Relaxed point defects in MgP2 (P43212)

Each is one defect in a periodic cell, named by the atoms that it adds and removes. Nearby atoms may have rearranged, and its site needn't be the most stable one. Unless it was free, the lattice is the bulk crystal's, which may come from another functional.

One interstitial P atom (Mg32P65, charge +2, atomic moments summing to 0.5 μB), loosely relaxed in r2SCAN:
97
Lattice="10.6204 0 0 0 10.6204 0 0 0 19.6375" pbc="T T T"
Mg 8.632 0.826 1.03
Mg 3.39 6.04 1.026
Mg 8.709 6.071 1.083
P 1.728 4.048 1.21
P 6.854 4.304 1.317
P 1.332 9.419 1.266
P 6.74 9.684 1.319
P 4.26 1.387 1.393
P 0.138 5.036 2.439
P 2.554 8.049 2.394
P 7.794 8.128 2.421
P 7.919 2.8 2.459
P 10.492 10.459 2.51
P 2.787 2.625 2.585
P 5.255 5.206 2.552
P 5.202 10.533 2.745
P 9.573 3.67 3.642
P 4.02 9.013 3.72
P 9.429 8.959 3.669
P 4.267 3.742 3.79
Mg 0.682 7.113 3.91
Mg 0.698 1.771 3.974
Mg 5.942 7.232 3.981
Mg 6.115 1.978 4.067
Mg 8.797 4.67 5.908
Mg 3.416 4.683 6.025
Mg 8.789 9.921 5.973
Mg 3.425 9.991 6.023
P 6.99 1.134 6.235
P 1.639 1.196 6.233
P 1.608 6.504 6.189
P 6.952 6.496 6.181
P 5.464 5.432 7.333
P 0.138 0.123 7.36
P 5.456 0.117 7.365
P 7.884 2.788 7.394
P 0.123 5.444 7.352
P 2.533 8.077 7.432
P 2.544 2.783 7.474
P 7.855 8.065 7.452
P 6.387 3.838 8.549
P 1.039 3.865 8.597
P 1.047 9.148 8.585
P 6.349 9.128 8.589
Mg 9.851 2.024 8.843
Mg 4.529 7.305 8.838
Mg 4.562 2.015 8.87
Mg 9.852 7.319 8.877
Mg 7.331 4.565 10.808
Mg 2 9.877 10.822
Mg 7.265 9.852 10.849
Mg 1.974 4.565 10.862
P 3.834 1.068 11.115
P 9.071 1.071 11.058
P 3.807 6.378 11.085
P 9.161 6.377 11.134
P 0.06 0.145 12.249
P 2.735 2.554 12.249
P 8.048 2.569 12.241
P 2.759 7.884 12.236
P 5.422 5.453 12.27
P 8.049 7.862 12.257
P 5.403 0.155 12.375
P 0.116 5.477 12.395
P 1.109 1.622 13.418
P 6.469 1.664 13.503
P 6.471 6.914 13.472
P 1.172 7.01 13.499
Mg 4.633 3.496 13.688
Mg 9.937 3.455 13.732
Mg 4.657 8.724 13.704
Mg 9.95 8.792 13.677
Mg 1.833 0.651 15.599
Mg 7.267 0.683 15.698
Mg 7.18 5.983 15.722
Mg 1.793 6.188 15.815
P 3.677 4.426 15.876
P 8.984 4.126 16.011
P 3.669 9.451 15.971
P 9.092 9.471 15.997
P 2.681 2.714 16.86
P 5.172 10.576 17.054
P 10.458 5.216 17.17
P 5.178 5.277 17.183
P 8.073 7.913 17.186
P 10.55 10.542 17.198
P 8.077 2.547 17.28
P 2.812 8.07 17.47
P 4.14 1.677 18.036
P 9.597 1.502 18.424
P 9.443 6.729 18.389
P 4.346 6.879 18.471
Mg 0.833 3.288 18.558
Mg 6.156 8.72 18.631
Mg 6.055 3.355 18.7
Mg 0.525 8.529 18.663
Mg 3.03 10.377 19.269

One interstitial P atom (Mg32P65, charge -2, atomic moments summing to 0.4 μB), loosely relaxed in r2SCAN:
97
Lattice="10.6204 0 0 0 10.6204 0 0 0 19.6375" pbc="T T T"
P 0.773 0.774 0.01
Mg 3.172 0.739 0.895
Mg 8.99 0.708 0.978
Mg 8.707 6.122 0.977
Mg 3.382 6.13 1.058
P 6.915 4.226 1.241
P 1.57 4.325 1.264
P 6.936 9.601 1.288
P 1.468 9.286 1.523
P 7.992 2.706 2.366
P 2.62 2.784 2.386
P 5.207 10.505 2.392
P 5.318 5.153 2.473
P 10.574 5.189 2.497
P 7.855 8.023 2.452
P 2.717 7.927 2.715
P 10.528 10.25 2.782
P 4.219 3.681 3.629
P 9.53 3.669 3.638
P 4.307 9.043 3.731
Mg 0.722 1.806 3.812
Mg 6.038 1.835 3.804
Mg 6.009 7.138 3.922
P 9.387 8.775 3.867
Mg 0.693 7.111 3.973
Mg 3.477 4.626 5.87
Mg 8.789 4.634 5.881
Mg 3.448 9.967 5.908
Mg 8.729 9.932 5.979
P 1.612 1.168 6.157
P 6.913 1.156 6.155
P 1.638 6.43 6.216
P 6.952 6.464 6.204
P 0.136 0.106 7.335
P 5.429 0.117 7.344
P 5.443 5.408 7.338
P 2.542 2.756 7.39
P 7.848 2.753 7.383
P 0.132 5.394 7.366
P 2.549 8.063 7.404
P 7.83 8.057 7.472
P 1.056 3.794 8.582
P 6.363 3.808 8.56
P 1.057 9.129 8.564
P 6.325 9.138 8.589
Mg 4.52 2 8.819
Mg 9.837 1.987 8.82
Mg 4.522 7.295 8.831
Mg 9.854 7.297 8.828
Mg 1.992 4.528 10.83
Mg 7.287 4.53 10.82
Mg 1.978 9.844 10.83
Mg 7.289 9.861 10.821
P 3.786 1.064 11.066
P 9.121 1.065 11.085
P 9.132 6.332 11.059
P 3.8 6.371 11.09
P 8.055 2.556 12.247
P 8.051 7.837 12.177
P 0.097 0.143 12.315
P 5.385 0.138 12.282
P 2.747 2.549 12.259
P 0.11 5.437 12.306
P 5.399 5.451 12.313
P 2.743 7.856 12.266
P 6.421 1.644 13.432
P 6.457 6.96 13.445
P 1.16 1.618 13.493
P 1.149 6.919 13.496
Mg 9.96 3.456 13.742
Mg 9.926 8.735 13.67
Mg 4.617 3.483 13.779
Mg 4.626 8.796 13.768
Mg 7.105 0.699 15.675
Mg 7.131 6.018 15.729
Mg 1.8 0.727 15.836
Mg 1.827 6.044 15.847
P 8.772 9.394 15.783
P 9.036 4.314 15.919
P 3.673 4.225 16.021
P 3.663 9.536 16.012
P 7.922 2.723 16.934
P 10.245 10.536 16.869
P 5.145 5.324 17.177
P 8.019 7.864 17.199
P 5.184 10.579 17.152
P 2.779 2.624 17.264
P 10.498 5.212 17.26
P 2.701 7.997 17.284
P 9.282 1.479 18.127
P 4.32 1.576 18.386
P 4.22 6.921 18.41
P 9.595 6.942 18.363
Mg 6.125 3.389 18.592
Mg 6.116 8.713 18.673
Mg 0.701 8.995 18.67
Mg 0.733 3.174 18.756

Mg in place of one P atom (Mg33P63, charge +1), relaxed in r2SCAN:
96
Lattice="10.6204 0 0 0 10.6204 0 0 0 19.6375" pbc="T T T"
Mg 3.344 0.845 1.012
Mg 8.667 0.828 1.022
Mg 3.346 6.107 1.038
Mg 8.636 6.086 1.001
P 1.518 4.273 1.307
P 6.777 4.291 1.328
P 1.511 9.649 1.265
P 6.815 9.631 1.255
P 7.868 8.108 2.384
P 2.597 8.158 2.407
P 2.582 2.803 2.5
P 7.91 2.823 2.457
P 10.55 5.231 2.514
P 10.556 10.542 2.535
P 5.244 10.572 2.499
P 5.204 5.212 2.594
P 9.503 8.976 3.591
P 9.48 3.768 3.704
P 4.145 9.113 3.663
P 4.135 3.737 3.782
Mg 5.999 1.951 3.884
Mg 0.762 7.212 3.917
Mg 5.949 7.28 3.889
Mg 0.7 1.925 3.985
Mg 8.743 4.986 5.828
Mg 8.833 9.939 5.762
Mg 3.45 10.05 5.94
P 7.07 1.242 6.122
Mg 3.397 4.631 6.118
P 1.643 6.515 6.198
P 6.852 6.66 6.195
P 1.666 1.359 6.39
P 0.128 0.112 7.307
P 5.522 0.278 7.296
P 7.975 2.895 7.361
P 5.474 5.506 7.391
P 0.028 5.607 7.364
P 2.558 8.134 7.41
P 7.889 8.195 7.402
Mg 0.079 3.139 7.686
P 2.558 2.861 7.803
Mg 8.592 0.751 8.648
P 6.475 3.908 8.556
P 1.044 9.181 8.568
P 6.499 9.38 8.579
Mg 4.648 2.06 8.903
Mg 4.593 7.432 8.855
Mg 9.819 7.384 8.865
Mg 1.99 4.419 10.603
Mg 1.994 9.851 10.828
Mg 7.338 4.514 10.857
P 3.808 6.325 11.001
P 3.866 1.003 11.089
P 9.129 1.049 11.104
P 9.113 6.351 11.068
Mg 7.26 9.8 11.083
P 2.721 2.508 12.173
P 0.121 5.357 12.19
P 2.739 7.793 12.188
P 0.081 0.063 12.312
P 8.011 2.492 12.257
P 5.374 5.371 12.258
P 8.056 7.763 12.325
P 5.345 0.101 12.442
P 1.149 1.58 13.43
P 1.174 6.815 13.407
P 6.435 1.612 13.54
P 6.413 6.827 13.477
Mg 4.582 3.427 13.717
Mg 9.943 3.419 13.705
Mg 4.59 8.661 13.768
Mg 9.983 8.669 13.768
Mg 1.87 0.669 15.728
Mg 1.875 5.963 15.73
Mg 7.185 0.66 15.782
Mg 7.172 5.947 15.759
P 3.701 4.149 15.994
P 9.02 4.139 15.988
P 3.675 9.438 16.007
P 9.017 9.453 15.996
P 10.505 5.209 17.148
P 2.775 2.557 17.217
P 8.096 2.565 17.245
P 5.183 5.197 17.171
P 2.759 7.849 17.245
P 8.082 7.862 17.222
P 5.17 10.507 17.153
P 10.506 10.52 17.154
P 4.269 1.497 18.375
P 9.599 1.498 18.388
P 4.262 6.792 18.399
P 9.574 6.794 18.381
Mg 6.085 8.633 18.647
Mg 0.804 3.335 18.66
Mg 6.098 3.326 18.676
Mg 0.775 8.64 18.662

Mg in place of one P atom (Mg33P63, charge +3), relaxed in r2SCAN:
96
Lattice="10.6204 0 0 0 10.6204 0 0 0 19.6375" pbc="T T T"
Mg 3.29 0.814 0.968
Mg 8.651 0.849 1.013
Mg 8.597 6.125 0.97
Mg 3.308 6.158 1.054
P 1.482 4.324 1.209
P 6.818 9.635 1.191
P 6.777 4.299 1.273
P 1.474 9.608 1.28
P 2.536 2.816 2.367
P 7.874 2.826 2.428
P 10.511 5.25 2.439
P 7.862 8.133 2.355
P 5.219 10.561 2.425
P 5.197 5.225 2.513
P 2.554 8.142 2.46
P 10.516 10.543 2.508
P 4.114 3.72 3.633
P 9.472 3.767 3.63
P 9.434 9.037 3.625
P 4.175 9.09 3.63
Mg 0.669 1.932 3.908
Mg 5.977 1.908 3.901
Mg 0.649 7.211 3.92
Mg 5.99 7.239 3.886
Mg 3.41 4.64 5.912
Mg 8.765 4.628 5.93
Mg 3.422 10.004 5.895
Mg 8.727 9.967 5.888
P 1.589 1.228 6.214
P 6.92 1.183 6.201
P 1.577 6.468 6.214
P 6.956 6.501 6.152
P 0.089 0.138 7.334
P 5.464 5.403 7.276
P 5.426 0.117 7.355
P 0.097 5.421 7.4
P 2.519 8.092 7.393
P 7.855 8.074 7.418
P 7.89 2.72 7.468
P 2.507 2.787 7.49
P 1.013 9.166 8.547
P 6.393 3.866 8.555
P 6.355 9.14 8.574
P 1.013 3.846 8.659
Mg 4.533 7.259 8.744
Mg 4.581 2.066 8.778
Mg 9.835 7.325 8.833
Mg 9.882 1.943 8.951
Mg 2.412 9.827 10.486
Mg 7.364 4.556 10.768
Mg 1.967 4.526 10.908
Mg 7.207 9.714 10.859
P 3.928 1.14 11.077
P 3.812 6.356 11.073
P 9.158 6.413 11.173
P 9.82 0.972 11.65
P 8.236 2.467 12.09
P 2.886 7.976 12.155
P 5.476 0.202 12.333
P 2.641 2.42 12.289
P 5.434 5.426 12.28
P 8.126 7.869 12.406
P 0.107 5.636 12.515
P 0.896 1.385 13.16
Mg 10.015 9.492 13.324
P 6.633 1.707 13.389
P 1.169 7.299 13.433
P 6.433 6.907 13.507
Mg 4.651 3.407 13.693
Mg 9.97 3.433 13.72
Mg 4.7 8.828 13.745
Mg 9.532 6.934 14.857
Mg 1.803 0.679 15.601
Mg 1.996 6.133 15.647
Mg 7.152 0.776 15.708
Mg 6.901 5.871 15.778
P 9.06 9.585 15.818
P 3.679 4.208 15.915
P 8.934 4.202 15.905
P 3.654 9.507 15.927
P 10.454 5.369 16.956
P 8.053 7.911 16.967
P 2.692 2.592 17.055
P 5.137 10.6 17.06
P 10.489 10.59 17.102
P 8.032 2.643 17.217
P 5.062 5.21 17.249
P 2.735 7.96 17.219
P 9.501 6.901 18.247
P 4.154 1.54 18.277
P 9.559 1.575 18.32
P 4.206 6.896 18.397
Mg 0.797 3.411 18.571
Mg 6.056 8.717 18.575
Mg 6.004 3.319 18.717
Mg 0.751 8.714 18.668

Mg in place of one P atom (Mg33P63, charge -1), relaxed in r2SCAN:
96
Lattice="10.6204 0 0 0 10.6204 0 0 0 19.6375" pbc="T T T"
Mg 8.574 0.73 0.973
Mg 3.322 0.755 1.028
Mg 8.591 6.039 1.031
Mg 3.308 6.054 1.061
P 1.482 9.564 1.243
P 1.495 4.205 1.31
P 6.719 4.233 1.324
P 6.757 9.522 1.273
P 7.823 2.714 2.406
P 7.821 8.033 2.437
P 2.485 8.056 2.421
P 10.461 10.469 2.436
P 2.529 2.702 2.482
P 10.495 5.131 2.504
P 5.189 10.448 2.526
P 5.15 5.119 2.62
P 9.416 3.629 3.638
P 4.108 8.948 3.647
P 9.438 8.982 3.615
P 4.111 3.589 3.759
Mg 0.604 1.777 3.918
Mg 6.004 1.795 3.975
Mg 0.602 7.117 3.995
Mg 5.934 7.142 3.983
Mg 8.66 4.678 5.837
Mg 8.735 9.768 5.94
Mg 3.488 9.943 5.902
P 1.588 1.001 6.118
Mg 3.389 4.379 6.122
P 1.893 6.478 6.129
P 7.053 1.153 6.222
P 6.808 6.465 6.282
P 10.336 6.424 6.454
P 5.44 0.196 7.306
P 0.106 10.543 7.272
P 5.385 5.314 7.438
P 2.662 8.111 7.441
P 7.991 2.777 7.463
P 7.705 8.068 7.539
P 2.097 2.605 7.594
Mg 0.949 4.843 7.99
P 6.41 3.738 8.62
P 1.097 9.064 8.575
P 6.213 9.206 8.621
Mg 10.208 1.973 8.736
Mg 4.379 2.048 8.771
Mg 9.831 7.315 8.807
Mg 4.518 7.25 8.921
Mg 1.842 4.611 10.79
Mg 7.35 4.567 10.835
Mg 2.03 9.844 10.816
Mg 7.325 9.925 10.792
P 9.226 1.113 11.018
P 3.827 1.085 11.082
P 9.172 6.399 11.116
P 3.802 6.33 11.172
P 2.745 2.591 12.215
P 8.132 2.569 12.223
P 8.07 7.915 12.229
P 0.134 0.155 12.302
P 5.429 0.173 12.312
P 2.765 7.871 12.285
P 0.084 5.504 12.443
P 5.46 5.465 12.362
P 1.193 1.635 13.478
P 6.533 1.646 13.457
P 6.505 6.99 13.49
P 1.164 7.011 13.551
Mg 4.661 3.448 13.707
Mg 4.66 8.792 13.726
Mg 9.942 8.805 13.724
Mg 9.977 3.448 13.759
Mg 1.872 0.652 15.731
Mg 7.173 0.676 15.732
Mg 7.186 5.981 15.728
Mg 1.866 5.971 15.758
P 3.692 4.125 15.989
P 9 4.136 16.016
P 3.694 9.436 16.01
P 8.982 9.45 16.001
P 5.184 5.189 17.146
P 10.483 10.509 17.142
P 2.769 2.539 17.233
P 8.072 2.55 17.249
P 10.491 5.189 17.181
P 8.077 7.852 17.243
P 5.183 10.509 17.157
P 2.776 7.845 17.253
P 4.26 1.474 18.396
P 9.569 1.474 18.389
P 4.26 6.758 18.407
P 9.56 6.781 18.411
Mg 0.767 8.618 18.644
Mg 6.068 8.604 18.648
Mg 0.783 3.297 18.676
Mg 6.071 3.315 18.67

Mg in place of one P atom (Mg33P63, charge +2, atomic moments summing to 0.5 μB), relaxed in r2SCAN:
96
Lattice="10.6204 0 0 0 10.6204 0 0 0 19.6375" pbc="T T T"
Mg 8.617 6.142 0.947
Mg 3.3 0.813 0.983
Mg 8.654 0.859 1.004
Mg 3.325 6.156 1.054
P 1.482 4.34 1.212
P 6.826 9.636 1.194
P 6.795 4.313 1.277
P 1.474 9.604 1.274
P 2.536 2.831 2.37
P 7.883 2.837 2.434
P 10.514 5.265 2.447
P 7.872 8.135 2.358
P 5.221 10.551 2.435
P 5.208 5.229 2.519
P 2.554 8.14 2.462
P 10.518 10.549 2.5
P 4.115 3.732 3.642
P 9.478 3.781 3.64
P 4.172 9.085 3.641
P 9.436 9.05 3.628
Mg 0.671 1.937 3.907
Mg 5.971 1.912 3.896
Mg 0.65 7.226 3.939
Mg 5.996 7.244 3.893
Mg 3.396 4.676 5.925
Mg 8.753 4.669 5.928
Mg 3.418 10.001 5.916
Mg 8.715 9.975 5.895
P 1.599 1.23 6.195
P 6.895 1.185 6.183
P 1.556 6.508 6.244
P 6.939 6.522 6.163
P 0.086 0.151 7.299
P 5.435 5.446 7.292
P 5.413 0.123 7.356
P 7.846 2.761 7.414
P 0.079 5.438 7.416
P 2.493 8.123 7.441
P 7.842 8.093 7.431
P 2.492 2.807 7.472
P 6.365 3.883 8.543
P 0.978 3.826 8.65
P 6.334 9.144 8.584
P 0.988 9.219 8.583
Mg 4.556 2.069 8.777
Mg 4.503 7.303 8.786
Mg 9.785 1.928 8.885
Mg 9.823 7.346 8.864
Mg 2.186 9.979 10.679
Mg 7.324 4.535 10.795
Mg 7.307 9.828 10.823
Mg 1.935 4.48 10.922
P 3.931 1.14 11.073
P 3.763 6.353 11.068
P 9.285 0.819 11.205
P 9.144 6.388 11.187
P 8.183 2.464 12.108
P 2.824 7.976 12.149
P 5.469 0.177 12.32
P 2.656 2.388 12.319
P 5.388 5.436 12.285
P 8.113 7.869 12.398
P 0.088 5.576 12.533
Mg 10.045 9.682 13.218
P 1.12 1.233 13.373
P 6.566 1.698 13.402
P 6.409 6.909 13.504
P 1.179 7.229 13.452
Mg 10.071 3.216 13.672
Mg 4.631 3.411 13.702
Mg 4.665 8.828 13.729
Mg 9.503 7.003 14.694
Mg 1.926 0.674 15.72
Mg 7.171 0.766 15.689
Mg 6.952 5.834 15.733
Mg 2.01 6.106 15.662
P 8.993 4.161 15.839
P 9.117 9.622 15.785
P 3.714 4.188 15.966
P 3.724 9.476 15.982
P 10.475 5.341 16.929
P 8.098 7.913 16.897
P 5.203 10.583 17.103
P 10.522 10.586 17.121
P 2.764 2.596 17.163
P 8.073 2.637 17.182
P 5.13 5.203 17.249
P 2.795 7.925 17.253
P 9.511 6.88 18.2
P 4.246 1.529 18.34
P 9.577 1.576 18.325
P 4.277 6.868 18.423
Mg 0.797 3.425 18.569
Mg 6.125 8.688 18.562
Mg 6.081 3.321 18.704
Mg 0.77 8.686 18.65

P in place of one Mg atom (Mg31P65, charge +1), relaxed in r2SCAN:
96
Lattice="10.6204 0 0 0 10.6204 0 0 0 19.6375" pbc="T T T"
Mg 8.428 0.741 0.799
Mg 3.32 0.724 0.975
Mg 3.247 6.034 1.013
Mg 8.546 6.09 1.026
P 1.348 4.206 1.246
P 1.512 9.557 1.175
P 6.707 9.518 1.271
P 6.681 4.236 1.351
P 10.428 10.543 2.181
P 7.764 2.657 2.377
P 2.479 8.067 2.406
P 2.217 2.621 2.459
P 10.468 5.146 2.522
P 7.875 8.124 2.452
P 5.148 10.442 2.525
P 5.008 5.014 2.617
P 9.516 3.479 3.541
P 9.501 9.136 3.591
P 0.466 1.723 3.685
P 4.079 8.949 3.671
P 3.921 3.506 3.763
Mg 5.936 7.135 3.93
Mg 5.903 1.798 3.967
Mg 0.633 7.213 3.954
Mg 8.88 4.546 5.923
Mg 8.875 10.068 5.914
Mg 3.455 4.655 6.022
Mg 3.468 10.018 5.958
P 7.049 6.438 6.099
P 6.975 1.182 6.175
P 1.812 1.371 6.232
P 1.681 6.521 6.161
P 5.503 0.106 7.342
P 0.273 0.236 7.273
P 0.189 5.445 7.311
P 5.545 5.423 7.278
P 7.956 8.087 7.3
P 7.919 2.743 7.417
P 2.593 8.104 7.412
P 2.66 2.852 7.614
P 6.464 9.106 8.503
P 1.09 9.205 8.519
P 1.068 3.903 8.628
P 6.455 3.859 8.551
Mg 9.926 2.019 8.841
Mg 4.609 7.303 8.798
Mg 9.901 7.347 8.797
Mg 4.673 2.01 8.899
Mg 7.36 4.564 10.826
Mg 7.34 9.844 10.797
Mg 2.024 9.866 10.803
Mg 2.039 4.572 10.861
P 3.867 1.049 11.096
P 9.175 1.047 11.072
P 3.878 6.378 11.069
P 9.186 6.386 11.064
P 2.792 2.546 12.239
P 8.099 2.542 12.217
P 2.796 7.869 12.22
P 8.097 7.863 12.223
P 0.139 0.137 12.32
P 5.455 0.124 12.319
P 5.452 5.45 12.313
P 0.133 5.465 12.324
P 1.196 1.635 13.472
P 6.513 1.627 13.461
P 6.509 6.947 13.462
P 1.206 6.956 13.464
Mg 4.677 3.446 13.717
Mg 9.977 3.452 13.701
Mg 4.669 8.759 13.729
Mg 9.975 8.756 13.712
Mg 1.876 0.656 15.717
Mg 7.16 0.653 15.714
Mg 1.868 5.974 15.712
Mg 7.161 5.989 15.717
P 3.683 4.129 15.986
P 8.985 4.162 15.955
P 3.7 9.445 16.015
P 8.965 9.416 15.973
P 5.16 5.209 17.142
P 10.47 5.215 17.129
P 10.459 10.506 17.096
P 2.767 2.547 17.235
P 8.053 2.575 17.177
P 2.757 7.85 17.229
P 8.053 7.852 17.247
P 5.178 10.515 17.181
P 9.535 1.478 18.314
P 4.268 1.509 18.403
P 4.219 6.755 18.407
P 9.536 6.764 18.404
Mg 0.715 3.291 18.563
Mg 6.087 3.348 18.626
Mg 0.726 8.61 18.572
Mg 6.034 8.585 18.632

P in place of one Mg atom (Mg31P65, charge +3), relaxed in r2SCAN:
96
Lattice="10.6204 0 0 0 10.6204 0 0 0 19.6375" pbc="T T T"
Mg 3.402 0.723 0.935
Mg 8.556 0.794 0.857
Mg 3.287 6.016 0.976
Mg 8.666 6.078 1.04
P 1.375 4.16 1.287
P 1.538 9.623 1.291
P 6.823 9.561 1.254
P 6.837 4.195 1.369
P 2.51 8.049 2.411
P 7.992 8.158 2.427
P 10.554 10.602 2.43
P 7.884 2.646 2.48
P 2.385 2.662 2.489
P 5.132 5.033 2.543
P 5.222 10.438 2.493
P 10.563 5.104 2.64
P 4.175 8.904 3.603
P 9.6 3.479 3.708
P 9.529 9.128 3.709
P 0.678 1.806 3.797
P 4.062 3.575 3.756
Mg 6.045 7.123 3.875
Mg 5.943 1.789 3.952
Mg 0.668 7.227 3.989
Mg 3.453 4.777 5.909
Mg 3.526 9.865 5.852
Mg 8.654 10.022 5.915
P 1.664 1.206 6.029
Mg 8.802 4.564 6.059
P 6.996 6.444 6.123
P 6.868 1.196 6.2
P 1.599 6.518 6.205
P 0.081 0.226 7.176
P 2.472 2.836 7.242
P 5.402 0.088 7.335
P 5.455 5.46 7.279
P 7.878 8.082 7.35
P 0.132 5.468 7.399
P 2.528 8.117 7.395
P 7.779 2.74 7.477
P 1.057 9.306 8.448
P 1.034 3.794 8.529
P 6.371 9.112 8.519
P 6.281 3.864 8.562
Mg 4.498 1.991 8.817
Mg 4.536 7.316 8.84
Mg 9.804 1.995 8.868
Mg 9.854 7.411 8.857
Mg 1.995 4.53 10.841
Mg 7.281 4.551 10.837
Mg 7.279 9.844 10.823
Mg 1.969 9.883 10.817
P 9.129 1.023 11.086
P 3.786 1.077 11.068
P 3.821 6.35 11.062
P 9.119 6.387 11.062
P 8.053 2.533 12.217
P 2.732 7.853 12.19
P 8.047 7.866 12.237
P 0.091 0.119 12.334
P 5.382 0.139 12.281
P 2.734 2.552 12.253
P 0.083 5.441 12.28
P 5.398 5.447 12.322
P 6.46 1.611 13.445
P 1.165 6.919 13.438
P 1.153 1.617 13.481
P 6.455 6.948 13.467
Mg 4.643 3.444 13.727
Mg 9.944 3.443 13.701
Mg 9.95 8.729 13.726
Mg 4.613 8.768 13.707
Mg 1.899 0.676 15.721
Mg 7.187 0.655 15.697
Mg 1.89 6 15.708
Mg 7.182 6.002 15.719
P 3.715 4.163 16.005
P 9.023 4.179 15.974
P 9.001 9.422 16.001
P 3.721 9.469 16.028
P 10.516 5.227 17.141
P 10.497 10.519 17.111
P 2.804 2.571 17.238
P 8.094 2.573 17.177
P 5.194 5.233 17.166
P 5.217 10.527 17.18
P 2.781 7.882 17.25
P 8.095 7.851 17.267
P 9.579 1.487 18.329
P 4.316 1.534 18.391
P 4.253 6.789 18.417
P 9.593 6.775 18.42
Mg 0.754 3.293 18.544
Mg 6.149 3.358 18.612
Mg 0.753 8.648 18.591
Mg 6.087 8.605 18.625

P in place of one Mg atom (Mg31P65, charge -1), loosely relaxed in r2SCAN:
96
Lattice="10.6204 0 0 0 10.6204 0 0 0 19.6375" pbc="T T T"
Mg 8.598 6.206 0.906
Mg 3.223 0.821 1.049
P 1.519 4.572 1.01
Mg 3.491 6.235 0.998
Mg 8.811 0.764 1.139
P 6.994 4.225 1.285
P 1.486 9.555 1.32
P 6.829 9.68 1.25
P 2.431 3.035 2.274
P 10.615 5.495 2.268
P 5.359 5.205 2.425
P 7.815 8.125 2.394
P 8.123 2.822 2.499
P 2.665 8.123 2.48
P 5.217 10.617 2.469
P 0.015 10.493 2.686
P 4.192 3.765 3.518
P 9.895 3.909 3.551
P 9.434 8.978 3.661
P 4.204 9.135 3.69
Mg 6.071 1.951 3.881
Mg 5.959 7.229 3.908
Mg 0.72 7.285 3.936
P 1.077 2.821 3.986
Mg 3.116 4.365 5.771
Mg 8.802 4.546 5.869
Mg 3.249 9.995 5.929
Mg 8.771 9.863 5.959
P 6.885 1.057 6.141
P 6.873 6.327 6.099
P 1.543 6.371 6.169
P 1.306 1.041 6.306
P 5.331 5.236 7.185
P 5.374 0.013 7.299
P 7.83 2.659 7.344
P 0.077 5.314 7.359
P 7.779 7.919 7.365
P 2.496 7.969 7.377
P 2.417 2.56 7.483
P 0.026 10.485 7.581
P 6.322 3.74 8.483
P 6.291 9.01 8.513
P 0.998 3.755 8.624
Mg 4.49 7.142 8.718
P 1.031 8.871 8.698
Mg 4.499 1.913 8.794
Mg 9.806 1.91 8.814
Mg 9.755 7.162 8.827
Mg 1.971 4.499 10.828
Mg 7.254 4.456 10.763
Mg 1.995 9.783 10.832
Mg 7.259 9.767 10.762
P 3.809 1.013 11.089
P 9.075 1.002 11.08
P 3.804 6.325 11.068
P 9.084 6.28 11.11
P 8.029 2.499 12.239
P 8.036 7.801 12.238
P 0.079 0.092 12.286
P 5.407 0.082 12.308
P 2.741 2.501 12.253
P 0.087 5.4 12.332
P 5.395 5.39 12.289
P 2.766 7.808 12.264
P 1.131 1.575 13.462
P 6.444 1.579 13.478
P 1.149 6.9 13.476
P 6.442 6.876 13.465
Mg 4.633 3.416 13.729
Mg 9.928 3.402 13.713
Mg 4.646 8.727 13.74
Mg 9.941 8.732 13.702
Mg 1.877 0.686 15.729
Mg 7.188 0.693 15.743
Mg 1.907 5.998 15.729
Mg 7.189 5.975 15.721
P 8.994 4.13 15.972
P 3.745 4.182 16.001
P 3.718 9.501 15.99
P 9.043 9.516 15.958
P 10.486 5.244 17.072
P 2.785 2.592 17.203
P 5.239 5.212 17.183
P 2.823 7.89 17.221
P 8.092 7.917 17.151
P 10.531 10.526 17.168
P 5.185 10.578 17.162
P 8.109 2.55 17.253
P 9.58 6.845 18.3
P 4.239 1.53 18.41
P 9.611 1.493 18.416
P 4.356 6.871 18.356
Mg 0.761 3.372 18.555
Mg 6.155 8.722 18.635
Mg 6.135 3.311 18.697
Mg 0.827 8.635 18.677
